Relaxed point defects in Hf5ZrN5 (C2/m)

Each is one defect in a periodic cell, named by the atoms that it adds and removes. Nearby atoms may have rearranged, and its site needn't be the most stable one. Unless it was free, the lattice is the bulk crystal's, which may come from another functional.

One interstitial Mn atom (Hf30MnN30Zr6), relaxed in r2SCAN with the lattice free:
67
Lattice="-3.0353 -6.8807 -6.0888 6.0706 0 12.1776 -10.1639 0 -0.0058" pbc="T T T"
Hf -10.176 -6.877 -5.07
N -5.126 -6.839 -5.085
N -7.064 -4.593 -4.058
N -12.125 -6.836 -4.029
Zr -9.14 -4.589 -3.06
N -4.056 -4.589 -3.058
Hf -6.097 -4.589 -2.071
N -1.071 -4.635 -2.079
N -6.132 -6.878 -2.05
N -3.026 -6.876 -1.005
N -8.07 -4.632 -1.023
Hf -3.02 -4.594 -1.038
Hf -8.068 -2.295 -1.042
N -3.093 -2.295 -1.036
Hf -5.08 -6.869 -0.01
Hf -10.162 -4.638 -0.013
Mn -10.162 -2.295 -0.013
Hf -5.08 -2.295 -0.01
N -7.135 -6.876 0.985
Hf -7.141 -4.594 1.019
N -2.09 -4.632 1.004
N -7.068 -2.295 1.016
Hf -2.093 -2.295 1.022
N -4.029 -6.878 2.03
N -9.09 -4.635 2.06
Hf -4.064 -4.589 2.052
Hf -9.114 -2.295 2.062
N -4.071 -2.295 2.053
Hf -4.064 -0.001 2.052
N -6.105 -4.589 3.039
Zr -1.021 -4.589 3.041
N -6.105 -0.001 3.039
Zr -1.021 -0.001 3.041
Zr -6.117 -2.295 3.071
N -1.052 -2.295 3.103
N 1.965 -6.836 4.01
N -3.097 -4.593 4.039
Hf 2.008 -4.578 4.04
Hf -3.079 -2.295 4.042
Hf 2.008 -0.013 4.04
N 1.982 -2.295 4.075
Hf 0.015 -6.877 5.051
N -5.035 -6.839 5.065
Hf -5.05 -4.57 5.05
N 0.009 -4.595 5.084
N -5.073 -2.295 5.075
Hf 0.026 -2.295 5.075
Hf -5.05 -0.02 5.05
Hf -7.127 -6.833 6.076
Hf -2.045 -4.602 6.079
Hf -7.127 -2.295 6.076
N -4.099 -4.595 7.074
Hf 0.96 -4.57 7.108
Hf -4.116 -2.295 7.084
N 0.983 -2.295 7.083
Hf 0.96 -0.02 7.108
Hf -6.098 -4.578 8.118
N -6.072 -2.295 8.083
Hf -1.011 -2.295 8.116
Hf -6.098 -0.013 8.118
N -3.038 -2.295 9.055
Zr 2.027 -2.295 9.087
Zr -3.069 -0.002 9.118
N 2.014 -0.001 9.119
N -0.019 -2.295 10.105
Hf 5.024 -2.295 10.097
Hf -0.026 -0.001 10.107
